Relaxed structures: Pnnm CuSe2(101) on Pbcn MgTe2O5(110)

2 cells of CuSe2(101) on 1 of MgTe2O5(110), with [010] along [001]; the film is strained by +2.5% and −4.1% in the plane and +1.4% along its normal. The learned potential PET-MAD placed the film on the substrate, for up to three pairs of terminations. DFT then relaxed up to 6 Å on each side of the interface, with the rest of the substrate held and the rest of the film rigid, and the same atoms of each slab alone.

The interface (16 Cu, 16 Mg, 80 O, 32 Se and 32 Te atoms), relaxed in r2SCAN+rVV10:
176
Lattice="5.9394 0 0 0 12.8125 0 0 0 50.4" pbc="T T F"
O 4.38 5.747 7.137
O 4.528 12.153 7.139
O 5.033 2.162 7.173
O 3.872 8.57 7.173
Mg 4.424 3.891 7.737
Mg 4.486 10.297 7.738
Te 5.604 0.608 7.976
Te 3.306 7.014 7.978
O 2.667 3.514 8.54
O 0.304 9.923 8.541
O 5.152 4.279 9.56
O 3.75 10.682 9.557
O 4.622 0.672 9.68
O 4.297 7.09 9.678
Te 0.034 5.898 10.026
Te 2.935 12.303 10.025
Te 2.901 3.342 10.358
Te 0.069 9.751 10.359
O 1.518 1.948 10.58
O 1.449 8.354 10.582
O 1.851 4.83 10.865
O 1.12 11.24 10.863
Te 0.036 2.204 11.902
O 5.618 5.855 11.86
Te 2.933 8.611 11.902
O 3.293 12.257 11.859
O 0.307 0.555 12.722
O 2.661 6.961 12.721
Mg 1.485 5.295 12.842
Mg 1.485 11.702 12.842
O 1.09 3.225 13.096
O 1.88 9.631 13.096
O 4.059 1.948 13.261
O 4.85 8.354 13.261
Mg 4.455 6.284 13.515
Mg 4.455 12.69 13.515
O 3.265 4.608 13.674
O 5.644 11.014 13.674
Te 3.004 2.942 14.443
Te 5.905 9.349 14.443
O 0.295 5.761 14.46
O 2.674 12.167 14.46
O 4.85 0.397 15.536
O 4.059 6.804 15.536
O 4.455 3.219 15.794
O 4.455 9.625 15.794
Te 5.905 1.86 16.03
Te 3.004 8.267 16.03
Te 0.035 5.653 16.291
Te 2.935 12.06 16.291
O 1.485 4.295 16.527
O 1.485 10.701 16.527
O 1.88 0.71 16.785
O 1.09 7.117 16.785
O 5.644 1.753 17.861
Te 2.935 4.572 17.878
O 3.265 8.159 17.861
Te 0.035 10.978 17.878
O 2.674 2.906 18.647
O 0.295 9.312 18.647
Mg 1.485 1.23 18.805
Mg 1.485 7.636 18.805
O 1.88 5.566 19.059
O 1.09 11.972 19.059
O 4.85 4.289 19.224
O 4.059 10.695 19.224
Mg 4.455 2.218 19.479
Mg 4.455 8.625 19.479
O 3.265 0.542 19.637
O 5.644 6.949 19.637
O 0.295 1.695 20.423
Te 5.905 5.283 20.406
O 2.674 8.102 20.423
Te 3.004 11.69 20.406
O 4.059 2.738 21.499
O 4.85 9.145 21.499
O 4.455 5.56 21.757
O 4.455 11.966 21.757
Te 3.004 4.202 21.993
Te 5.905 10.608 21.993
Te 0.035 1.588 22.254
Te 2.935 7.994 22.254
O 1.485 0.23 22.49
O 1.485 6.636 22.49
O 1.09 3.051 22.748
O 1.88 9.457 22.748
Te 2.935 0.506 23.841
O 3.265 4.094 23.824
Te 0.035 6.913 23.841
O 5.644 10.5 23.824
O 0.295 5.247 24.61
O 2.674 11.653 24.61
Mg 1.485 3.571 24.768
Mg 1.485 9.977 24.768
O 1.88 1.501 25.023
O 1.09 7.907 25.023
O 4.85 0.224 25.188
O 4.059 6.63 25.188
Mg 4.441 4.552 25.434
Mg 4.464 10.957 25.42
O 5.628 2.886 25.569
O 3.285 9.282 25.582
Te 5.902 1.237 26.371
O 2.652 3.991 26.425
Te 3.001 7.632 26.378
O 0.303 10.449 26.39
O 4.08 11.433 27.437
O 4.821 5.015 27.457
O 4.426 1.491 27.695
O 4.449 7.866 27.754
Te 3.036 0.116 27.911
Te 5.845 6.499 28.001
Te 2.995 3.899 28.25
Te 5.915 10.371 28.217
O 1.673 9.243 28.437
O 1.346 2.694 28.582
O 0.802 11.959 28.724
O 2.135 5.463 28.761
O 3.249 12.802 29.728
O 5.638 6.293 29.816
Te 2.755 9.294 30.057
Te 0.192 2.813 30.168
Mg 1.495 5.907 30.606
Mg 1.518 12.363 30.571
O 2.219 7.705 30.751
O 0.61 1.218 30.955
O 1.623 10.41 31.071
O 1.306 3.954 31.172
Se 4.156 2.89 32.882
Se 4.175 9.203 32.963
Se 2.671 12.536 33.115
Se 2.656 5.989 33.182
Cu 1.852 3.627 33.379
Cu 1.907 10.084 33.373
Cu 4.816 0.639 33.695
Cu 4.817 6.927 33.736
Se 5.594 10.824 33.92
Se 5.552 4.421 34.008
Se 1.186 7.634 34.02
Se 1.193 1.269 34.1
Se 2.591 3.783 36.017
Se 2.598 10.194 35.965
Se 4.181 0.569 36.096
Se 4.164 6.976 36.134
Cu 1.883 1.364 36.54
Cu 4.889 4.519 36.516
Cu 1.868 7.793 36.495
Cu 4.907 10.944 36.464
Se 1.213 5.309 37.097
Se 5.557 8.547 37.147
Se 1.225 11.703 37.089
Se 5.559 2.114 37.171
Se 2.601 1.486 39.018
Se 4.154 4.688 39.016
Se 2.601 7.892 39.018
Se 4.154 11.094 39.016
Cu 4.823 2.257 39.626
Cu 1.93 5.456 39.629
Cu 4.823 8.663 39.626
Cu 1.93 11.862 39.629
Se 1.167 3.021 40.054
Se 5.588 6.224 40.052
Se 1.167 9.427 40.054
Se 5.588 12.631 40.052
Se 4.133 2.392 42.189
Se 2.619 5.596 42.191
Se 4.133 8.798 42.189
Se 2.619 12.002 42.191
Cu 1.786 3.075 42.427
Cu 4.96 6.287 42.425
Cu 1.786 9.482 42.427
Cu 4.96 12.693 42.425
Se 1.159 0.731 43.22
Se 5.594 3.935 43.217
Se 1.159 7.137 43.22
Se 5.594 10.341 43.217

The strained slab of Pnnm CuSe2(101) alone (16 Cu and 32 Se atoms), relaxed in r2SCAN+rVV10:
48
Lattice="5.9394 0 0 0 12.8125 0 0 0 24" pbc="T T F"
Se 4.112 2.861 6.858
Se 2.608 6.064 6.856
Se 4.112 9.266 6.857
Se 2.608 12.469 6.859
Cu 4.734 0.526 7.628
Cu 1.985 3.729 7.626
Cu 4.734 6.932 7.626
Cu 1.983 10.13 7.625
Se 1.152 1.201 7.898
Se 5.568 4.405 7.898
Se 1.152 7.608 7.897
Se 5.568 10.81 7.896
Se 4.134 0.553 10.016
Se 2.586 3.757 10.014
Se 4.133 6.959 10.015
Se 2.587 10.162 10.014
Cu 1.829 1.331 10.421
Cu 4.891 4.535 10.422
Cu 1.829 7.737 10.421
Cu 4.892 10.94 10.42
Se 5.537 2.111 11.054
Se 1.184 5.314 11.054
Se 5.536 8.517 11.053
Se 1.184 11.72 11.053
Se 2.583 1.486 12.962
Se 4.136 4.689 12.96
Se 2.583 7.893 12.962
Se 4.136 11.095 12.96
Cu 4.805 2.258 13.571
Cu 1.911 5.456 13.573
Cu 4.805 8.664 13.571
Cu 1.911 11.863 13.573
Se 1.149 3.021 13.998
Se 5.569 6.225 13.997
Se 1.149 9.428 13.998
Se 5.569 12.631 13.997
Se 4.115 2.393 16.134
Se 2.6 5.596 16.136
Se 4.115 8.799 16.134
Se 2.6 12.003 16.136
Cu 1.768 3.076 16.371
Cu 4.942 6.287 16.369
Cu 1.768 9.482 16.371
Cu 4.942 12.694 16.369
Se 1.14 0.732 17.165
Se 5.575 3.936 17.161
Se 1.14 7.138 17.165
Se 5.575 10.342 17.161
